Relaxed point defects in MgLu2Se4 (Fd-3m)

Each is one defect in a periodic cell, named by the atoms that it adds and removes. Nearby atoms may have rearranged, and its site needn't be the most stable one. Unless it was free, the lattice is the bulk crystal's, which may come from another functional.

Lu in place of one Se atom (Lu17Mg8Se31, charge +4, atomic moments summing to 0.3 μB), loosely relaxed in r2SCAN+rVV10:
56
Lattice="0 0 11.4064 0 -11.4064 0 11.4064 0 0" pbc="T T T"
Se 2.976 -11.399 0.006
Lu 5.767 -11.374 0.032
Se 8.708 -5.75 0.007
Lu 2.959 -2.801 0.023
Mg 0.405 -11.262 0.144
Se 8.713 -11.31 0.097
Se 2.82 -5.626 0.135
Se 0.096 -2.75 0.094
Se 5.853 -8.572 0.169
Mg 7.143 -4.27 1.426
Lu 0.334 -8.676 2.73
Se 5.853 -11.238 2.835
Se 8.863 -8.595 2.812
Se 0.133 -5.792 2.801
Se 2.812 -2.864 2.831
Lu 6.071 -8.492 2.914
Lu 2.975 -5.569 2.893
Lu 0.042 -2.895 2.921
Se 8.685 -2.822 2.92
Lu 8.603 -0.089 2.89
Se 0.094 -0.016 2.873
Se 5.7 -5.774 2.953
Mg 4.317 -1.338 4.297
Mg 9.87 -6.867 4.538
Se 0.133 -8.605 5.614
Se 5.699 -8.454 5.632
Se 2.874 -5.769 5.637
Se 8.708 -11.398 5.655
Lu 8.5 -2.776 5.717
Se 11.34 -2.805 5.668
Se 2.82 -11.271 5.781
Lu 2.974 -8.513 5.838
Lu 5.643 -5.63 5.776
Se 5.726 -2.854 5.775
Lu 0.065 -0.072 5.814
Se 8.395 -5.531 5.875
Mg 7.143 -9.98 7.136
Mg 1.477 -4.244 7.162
Se 2.812 -8.575 8.542
Lu 0.042 -8.486 8.511
Se 8.432 -2.941 8.465
Lu 2.959 -11.384 8.605
Se 8.685 -8.485 8.584
Lu 8.5 -5.689 8.63
Se 11.339 -5.738 8.601
Se 5.727 -5.631 8.552
Lu 5.668 -2.835 8.571
Se 0.096 -11.312 8.656
Se 2.895 -2.751 8.655
Se 5.718 -0.027 8.667
Mg 9.839 -1.543 9.863
Mg 4.317 -7.11 10.068
Lu 8.602 -8.516 11.318
Lu 0.065 -5.592 11.334
Se 0.094 -8.533 11.39
Se 5.718 -2.739 11.38

Lu in place of one Mg atom (Lu17Mg7Se32, charge +1), loosely relaxed in r2SCAN+rVV10:
56
Lattice="0 0 11.4064 0 -11.4064 0 11.4064 0 0" pbc="T T T"
Se 8.528 -11.335 0.071
Se 5.728 -8.624 0.071
Se 2.781 -5.676 0.071
Se 0.07 -2.878 0.07
Lu 1.418 -9.97 1.434
Mg 7.128 -4.275 1.426
Se 5.729 -11.334 2.781
Se 8.53 -8.626 2.78
Se 0.071 -5.678 2.78
Se 2.781 -2.877 2.781
Lu 5.766 -8.536 2.869
Se 5.651 -5.755 2.913
Lu 2.87 -5.64 2.87
Lu 11.388 -2.914 2.868
Se 8.607 -2.798 2.912
Lu 8.492 -0.018 2.869
Se 2.963 -8.447 2.958
Se 11.3 -0.11 2.956
Mg 9.968 -7.116 4.289
Mg 4.289 -1.437 4.289
Se 5.651 -8.492 5.649
Se 11.346 -2.797 5.649
Se 8.607 -0.059 5.65
Se 2.781 -11.335 5.729
Se 0.071 -8.625 5.727
Se 2.911 -5.755 5.65
Lu 5.708 -5.697 5.708
Lu 8.55 -2.856 5.708
Lu 2.87 -8.535 5.765
Se 8.495 -5.642 5.763
Se 5.763 -2.91 5.763
Lu 11.388 -0.017 5.765
Mg 7.128 -9.979 7.129
Mg 1.425 -4.275 7.13
Se 0.07 -11.336 8.527
Se 2.782 -8.625 8.528
Lu 11.389 -8.537 8.491
Lu 8.549 -5.697 8.55
Se 5.762 -5.643 8.495
Lu 5.708 -2.856 8.55
Se 8.496 -2.91 8.494
Lu 2.87 -0.017 8.495
Se 8.608 -8.493 8.608
Se 11.346 -5.756 8.608
Se 2.913 -2.796 8.608
Se 5.65 -0.061 8.608
Mg 4.289 -7.116 9.969
Mg 9.969 -1.436 9.969
Se 11.3 -8.448 11.295
Se 8.608 -5.755 11.346
Se 5.65 -2.797 11.344
Se 2.951 -0.1 11.305
Lu 8.492 -8.536 11.388
Lu 11.389 -5.64 11.388
Lu 2.869 -2.911 11.388
Lu 5.761 -0.016 11.388

Mg in place of one Se atom (Lu16Mg9Se31, charge +2), relaxed in r2SCAN+rVV10:
56
Lattice="0 0 11.4064 0 -11.4064 0 11.4064 0 0" pbc="T T T"
Lu 5.762 -11.379 0.028
Lu 0.007 -5.621 0.034
Lu 2.913 -2.788 0.042
Se 2.899 -11.343 0.064
Se 8.668 -11.306 0.102
Se 5.788 -8.594 0.105
Se 0.056 -8.489 0.091
Lu 8.59 -8.472 0.059
Se 2.791 -5.599 0.114
Se 0.075 -2.714 0.087
Mg 0.24 -11.18 0.23
Mg 7.131 -4.251 1.467
Mg 2.087 -9.149 2.248
Se 5.788 -11.3 2.813
Se 8.498 -8.559 2.847
Se 0.08 -5.586 2.82
Se 2.818 -2.857 2.827
Se 0.054 -11.316 2.916
Lu 8.59 -11.347 2.935
Lu 5.743 -8.522 2.884
Se 5.623 -5.759 2.914
Lu 2.862 -5.599 2.9
Lu 0.025 -2.778 2.919
Se 8.651 -2.725 2.896
Mg 10.009 -7.083 4.323
Mg 4.297 -1.367 4.326
Se 5.622 -8.492 5.647
Se 2.893 -5.75 5.656
Lu 5.695 -5.691 5.715
Lu 8.536 -2.851 5.674
Se 11.347 -2.741 5.689
Se 8.639 -0.04 5.703
Lu 0.007 -11.373 5.785
Se 2.791 -11.292 5.809
Se 0.081 -8.586 5.821
Lu 2.862 -8.506 5.806
Se 8.485 -5.64 5.767
Se 5.745 -2.901 5.76
Mg 7.13 -9.939 7.155
Mg 1.435 -4.249 7.158
Se 8.431 -2.968 8.439
Se 2.818 -8.58 8.548
Se 5.746 -5.647 8.505
Lu 5.666 -2.857 8.549
Lu 2.913 -11.365 8.619
Lu 0.024 -8.488 8.629
Lu 8.536 -5.733 8.555
Se 0.075 -11.319 8.69
Se 8.651 -8.511 8.681
Se 11.347 -5.717 8.665
Se 2.887 -2.743 8.663
Se 5.683 -0.047 8.66
Mg 9.819 -1.545 9.859
Mg 4.297 -7.081 10.038
Se 8.64 -5.704 11.366
Se 5.683 -2.747 11.359

Mg in place of one Se atom (Lu16Mg9Se31, charge +4), relaxed in r2SCAN+rVV10:
56
Lattice="0 0 11.4064 0 -11.4064 0 11.4064 0 0" pbc="T T T"
Lu 5.789 -11.382 0.017
Se 8.708 -11.313 0.089
Se 0.113 -2.756 0.063
Mg 0.415 -11.23 0.161
Se 5.864 -8.579 0.179
Se 2.856 -5.608 0.154
Mg 7.159 -4.287 1.408
Mg 11.403 -8.777 2.599
Se 5.863 -11.222 2.82
Se 8.814 -8.563 2.837
Se 0.233 -5.832 2.781
Se 2.811 -2.693 2.799
Se 0.083 -11.399 2.87
Lu 6.14 -8.494 2.908
Se 5.687 -5.792 2.926
Lu 2.997 -5.326 2.879
Lu 0.024 -2.864 2.876
Se 8.677 -2.815 2.897
Lu 8.623 -0.065 2.889
Mg 4.381 -1.299 4.327
Mg 10.039 -6.863 4.549
Se 0.236 -8.624 5.584
Se 5.691 -8.475 5.61
Se 2.902 -5.822 5.583
Se 11.376 -2.807 5.633
Lu 8.541 -2.805 5.695
Se 8.727 -0.017 5.656
Se 2.856 -11.251 5.799
Lu 5.685 -5.65 5.751
Se 8.434 -5.575 5.826
Se 5.757 -2.879 5.756
Lu 0.09 -0.055 5.781
Lu 3.003 -8.525 6.074
Mg 7.157 -9.996 7.113
Mg 1.489 -4.279 7.122
Se 8.464 -2.957 8.446
Lu 0.017 -8.524 8.525
Se 5.757 -5.647 8.523
Se 0.115 -11.339 8.649
Se 8.672 -8.504 8.583
Se 11.376 -5.767 8.596
Lu 8.54 -5.706 8.595
Se 2.922 -2.79 8.618
Lu 5.704 -2.847 8.556
Lu 2.968 -0.026 8.613
Se 2.807 -8.607 8.708
Se 5.732 -0.042 8.653
Mg 9.849 -1.541 9.858
Mg 4.377 -7.077 10.1
Lu 8.624 -8.512 11.329
Lu 0.09 -5.618 11.348
Se 0.084 -8.533 11.398
Se 8.726 -5.745 11.385
Lu 2.967 -2.792 11.383
Se 5.731 -2.749 11.362
Se 2.99 -0.006 11.4

One interstitial Mg atom (Lu32Mg17Se64, charge +2), relaxed in r2SCAN+rVV10:
113
Lattice="11.4064 -11.4064 0 11.4064 0 11.4064 0 -11.4064 11.4064" pbc="T T T"
Lu 8.56 -8.562 0
Se 8.496 -8.544 2.793
Se 2.863 -2.91 2.792
Lu 11.514 -14.2 2.91
Lu 8.612 -11.3 2.909
Se 5.639 -5.767 2.928
Se 11.404 -11.408 2.954
Mg 10 -7.117 4.298
Mg 4.289 -1.406 4.297
Se 11.405 -14.156 5.702
Se 8.657 -11.408 5.701
Lu 11.448 -11.365 5.746
Se 5.599 -8.516 5.657
Se 2.891 -5.807 5.656
Lu 5.67 -5.737 5.696
Lu 8.533 -2.874 5.685
Lu 8.612 -14.201 5.809
Se 14.244 -11.32 5.791
Se 11.493 -8.569 5.791
Se 8.458 -5.671 5.779
Se 5.736 -2.948 5.777
Mg 12.847 -15.696 7.142
Mg 7.117 -9.966 7.143
Se 2.645 -8.761 8.35
Lu 8.562 -17.11 8.548
Se 11.492 -11.32 8.542
Se 14.217 -8.596 8.515
Lu 8.571 -5.703 8.538
Se 8.478 -2.928 8.495
Lu 5.703 -2.835 8.536
Se 11.361 -17.213 8.595
Se 8.495 -14.317 8.566
Se 14.335 -14.201 8.631
Se 5.6 -11.452 8.594
Lu 14.279 -11.39 8.578
Se 8.613 -8.477 8.632
Lu 11.423 -8.534 8.578
Se 5.712 -5.694 8.625
Se 17.076 -11.482 8.651
Se 11.33 -5.736 8.651
Mg 4.038 -7.373 9.737
Mg 9.999 -12.814 9.994
Mg 15.695 -7.117 9.995
Mg 9.966 -1.44 9.993
Se 11.359 -19.922 11.303
Se 8.636 -17.173 11.344
Se 5.639 -14.18 11.343
Se 2.891 -11.454 11.304
Lu 11.405 -17.144 11.374
Se 14.329 -17.103 11.415
Mg 17.106 -17.108 11.408
Se 11.483 -14.355 11.438
Se 17.1 -14.329 11.396
Lu 14.241 -14.244 11.406
Se 14.353 -11.485 11.374
Lu 5.67 -11.411 11.373
Lu 17.141 -11.404 11.439
Se 8.458 -11.329 11.438
Lu 8.569 -8.571 11.406
Se 5.711 -8.485 11.417
Se 11.328 -8.46 11.375
Se 8.483 -5.712 11.397
Lu 11.406 -5.672 11.439
Lu 14.25 -2.847 11.405
Se 19.92 -11.361 11.509
Se 17.171 -8.635 11.469
Se 14.175 -5.641 11.469
Se 11.451 -2.892 11.509
Mg 12.847 -21.373 12.819
Mg 7.116 -15.697 12.818
Mg 12.813 -10 12.818
Mg 18.778 -15.441 13.073
Se 11.483 -17.078 14.162
Se 17.101 -17.119 14.186
Lu 11.389 -14.28 14.234
Se 14.2 -14.336 14.18
Lu 8.533 -11.423 14.235
Se 17.212 -11.362 14.217
Se 5.736 -11.331 14.161
Se 8.477 -8.613 14.181
Se 14.316 -8.497 14.247
Se 11.45 -5.601 14.218
Se 14.334 -19.885 14.317
Lu 14.242 -17.111 14.275
Se 8.595 -14.218 14.297
Se 11.32 -11.494 14.27
Lu 5.702 -8.573 14.275
Lu 17.109 -8.563 14.264
Lu 14.249 -5.704 14.264
Se 20.167 -14.053 14.463
Mg 15.695 -12.848 15.67
Mg 9.965 -7.118 15.67
Se 17.077 -19.865 17.034
Se 14.354 -17.143 17.034
Se 11.319 -14.245 17.021
Se 8.569 -11.494 17.022
Lu 14.2 -8.613 17.004
Lu 14.28 -19.94 17.128
Lu 17.142 -17.078 17.115
Lu 11.364 -11.449 17.067
Se 14.155 -11.405 17.111
Se 11.408 -8.658 17.11
Se 19.921 -17.007 17.156
Se 17.213 -14.299 17.155
Mg 18.522 -21.407 18.515
Mg 12.811 -15.697 18.515
Se 17.172 -17.048 19.884
Lu 14.2 -11.514 19.904
Se 11.408 -11.406 19.858
Lu 11.298 -8.613 19.903
Se 19.949 -19.904 20.02
Se 14.314 -14.27 20.019
Lu 17.108 -14.252 19.954

Mg in place of one Lu atom (Lu31Mg17Se64, charge -1), relaxed in r2SCAN+rVV10:
112
Lattice="11.4064 -11.4064 0 11.4064 0 11.4064 0 -11.4064 11.4064" pbc="T T T"
Se 8.499 -8.61 2.795
Se 2.797 -2.908 2.796
Se 11.349 -11.465 2.903
Lu 5.709 -8.554 2.852
Se 5.649 -5.758 2.908
Lu 2.853 -5.699 2.851
Mg 9.999 -7.129 4.277
Mg 4.277 -1.407 4.277
Se 11.339 -14.201 5.638
Se 8.611 -11.475 5.638
Se 5.648 -8.497 5.648
Se 2.91 -5.759 5.647
Lu 11.403 -11.409 5.701
Lu 2.853 -8.555 5.707
Lu 5.702 -5.704 5.701
Se 14.197 -11.341 5.764
Se 11.471 -8.615 5.765
Se 8.495 -5.649 5.756
Se 5.757 -2.911 5.756
Mg 12.812 -15.685 7.126
Mg 7.128 -10.001 7.126
Se 8.484 -14.329 8.484
Se 11.461 -11.351 8.5
Lu 14.258 -11.405 8.546
Se 2.797 -8.61 8.498
Lu 11.406 -8.554 8.547
Se 14.194 -8.616 8.522
Se 5.756 -5.65 8.495
Se 8.493 -2.913 8.493
Se 11.34 -17.174 8.611
Se 14.313 -14.205 8.607
Se 5.639 -11.473 8.613
Se 17.055 -11.468 8.609
Lu 2.857 -11.41 8.551
Lu -0.002 -8.551 8.551
Se 8.607 -8.5 8.608
Se 11.344 -5.757 8.609
Lu 8.552 -5.71 8.552
Lu 5.696 -2.854 8.552
Mg 9.964 -12.849 9.964
Mg 4.277 -7.13 10
Mg 15.712 -7.102 9.954
Mg 9.979 -1.427 9.98
Se 11.35 -19.909 11.348
Se 8.613 -17.174 11.338
Se 5.639 -14.2 11.339
Se 17.054 -14.203 11.344
Se 2.905 -11.464 11.348
Se 14.316 -11.467 11.345
Se 11.345 -8.497 11.346
Se 8.61 -5.759 11.345
Lu 11.405 -17.111 11.403
Lu 2.857 -14.261 11.403
Lu 14.257 -14.266 11.407
Lu 5.702 -11.408 11.405
Lu 17.108 -11.408 11.404
Lu 8.547 -8.555 11.408
Lu 11.405 -5.705 11.405
Se 14.198 -17.048 11.471
Se 11.461 -14.313 11.462
Se 8.499 -11.351 11.462
Se 19.901 -11.348 11.464
Se 5.765 -8.615 11.472
Se 17.163 -8.612 11.466
Se 14.201 -5.65 11.466
Se 11.465 -2.912 11.464
Mg 12.848 -21.372 12.847
Mg 7.128 -15.685 12.81
Mg 12.832 -9.981 12.831
Mg 18.506 -15.713 12.857
Se 11.471 -17.048 14.197
Se 14.194 -14.289 14.195
Se 5.765 -11.341 14.198
Se 17.162 -11.346 14.201
Se 8.522 -8.617 14.196
Se 11.468 -5.652 14.201
Se 14.328 -19.892 14.327
Lu 17.129 -19.922 14.296
Lu 14.297 -17.09 14.296
Lu 11.407 -14.265 14.257
Lu 22.81 -14.262 14.262
Se 8.608 -14.204 14.313
Se 20.022 -14.199 14.29
Se 11.346 -11.466 14.315
Lu 8.547 -11.405 14.258
Lu 19.958 -11.411 14.262
Se 14.318 -8.495 14.317
Se 17.059 -17.161 14.363
Mg 15.712 -12.86 15.711
Mg 9.954 -7.101 15.712
Lu 14.297 -19.921 17.129
Se 17.06 -19.855 17.058
Se 14.363 -17.159 17.058
Mg 17.105 -17.112 17.112
Lu 8.552 -14.26 17.103
Lu 19.919 -14.3 17.09
Se 11.345 -14.203 17.054
Se 8.61 -11.467 17.055
Lu 11.406 -11.408 17.107
Se 19.853 -17.062 17.158
Se 17.157 -14.366 17.16
Se 14.201 -11.347 17.162
Se 11.467 -8.612 17.161
Mg 18.506 -21.361 18.506
Mg 12.857 -15.712 18.506
Se 17.159 -17.06 19.855
Lu 19.921 -17.129 19.919
Lu 17.091 -14.298 19.921
Se 11.465 -11.349 19.901
Se 20.023 -19.93 20.02
Se 14.291 -14.198 20.021
Lu 19.959 -19.956 22.808

One Mg vacancy (Lu32Mg15Se64, charge -2), relaxed in r2SCAN+rVV10:
111
Lattice="11.4064 -11.4064 0 11.4064 0 11.4064 0 -11.4064 11.4064" pbc="T T T"
Se 8.488 -8.611 2.793
Se 2.797 -2.92 2.795
Lu 11.403 -14.18 2.856
Se 11.354 -11.463 2.907
Lu 8.638 -11.413 2.853
Se 5.641 -5.768 2.909
Mg 10.001 -7.149 4.256
Mg 4.26 -1.408 4.258
Lu 11.404 -11.413 5.624
Se 5.641 -8.498 5.639
Se 2.911 -5.768 5.639
Lu 8.559 -14.256 5.698
Se 11.347 -14.214 5.657
Se 8.602 -11.468 5.655
Lu 5.702 -5.708 5.699
Se 14.205 -11.352 5.771
Se 11.464 -8.612 5.769
Se 8.502 -5.651 5.756
Se 5.759 -2.907 5.757
Mg 12.837 -15.684 7.127
Mg 7.131 -9.98 7.127
Se 8.497 -14.316 8.495
Se 11.458 -11.357 8.475
Se 2.795 -8.611 8.487
Lu 11.422 -8.57 8.55
Se 14.209 -8.606 8.476
Se 5.758 -5.651 8.5
Se 8.502 -2.907 8.5
Lu 11.4 -19.955 8.63
Se 11.347 -17.153 8.596
Lu 8.559 -17.112 8.554
Lu 5.701 -14.255 8.556
Lu 17.108 -14.257 8.557
Se 14.317 -14.195 8.619
Se 5.66 -11.467 8.598
Se 17.047 -11.466 8.619
Lu 2.858 -11.412 8.633
Lu 14.244 -11.393 8.551
Se 8.62 -8.498 8.618
Se 11.35 -5.767 8.618
Lu 8.559 -5.707 8.556
Mg 9.986 -12.829 9.984
Mg 4.259 -7.15 9.999
Mg 15.681 -7.133 9.984
Mg 10.001 -1.407 9.999
Se 11.346 -19.902 11.346
Se 8.599 -17.154 11.343
Se 5.659 -14.214 11.345
Se 17.047 -14.195 11.348
Se 2.911 -11.466 11.349
Se 11.351 -8.499 11.35
Se 8.62 -5.768 11.347
Lu 8.629 -19.956 11.397
Lu 11.402 -17.186 11.398
Lu 14.245 -14.263 11.421
Lu 2.858 -14.182 11.4
Se 14.315 -11.464 11.35
Lu 5.629 -11.412 11.4
Lu 17.114 -11.394 11.422
Lu 8.552 -8.57 11.42
Lu 11.422 -5.7 11.42
Se 14.202 -17.043 11.46
Se 11.459 -14.337 11.457
Se 8.477 -11.357 11.456
Se 19.894 -11.35 11.46
Se 5.772 -8.612 11.462
Se 17.187 -8.607 11.457
Se 14.208 -5.625 11.456
Se 11.464 -2.919 11.462
Mg 7.13 -15.684 12.833
Mg 18.537 -15.685 12.828
Mg 12.833 -9.981 12.831
Se 11.464 -17.043 14.2
Lu 11.423 -14.263 14.244
Se 14.209 -14.339 14.207
Se 5.773 -11.352 14.202
Lu 8.553 -11.393 14.243
Se 17.191 -11.357 14.208
Se 8.477 -8.607 14.207
Lu 17.114 -8.571 14.244
Lu 14.244 -5.7 14.243
Se 11.458 -5.624 14.207
Lu 17.033 -19.956 14.263
Se 14.316 -19.907 14.315
Lu 14.266 -17.191 14.261
Se 17.067 -17.155 14.317
Se 8.62 -14.196 14.315
Se 20.008 -14.214 14.317
Se 11.352 -11.464 14.314
Se 14.315 -8.5 14.314
Mg 15.68 -12.829 15.679
Mg 9.987 -7.135 15.678
Lu 14.266 -19.958 17.032
Se 11.35 -14.196 17.046
Se 8.62 -11.466 17.045
Se 17.067 -19.901 17.064
Se 14.321 -17.156 17.063
Lu 17.109 -17.112 17.105
Lu 8.56 -14.257 17.106
Lu 11.422 -11.394 17.113
Lu 14.246 -8.57 17.113
Se 19.905 -17.052 17.165
Se 17.169 -14.317 17.166
Se 14.208 -11.357 17.188
Se 11.459 -8.607 17.187
Mg 18.536 -21.392 18.533
Mg 12.832 -15.686 18.534
Se 17.169 -17.051 19.901
Se 11.463 -11.35 19.892
Se 20.005 -19.9 20.002
Se 14.319 -14.214 20.005
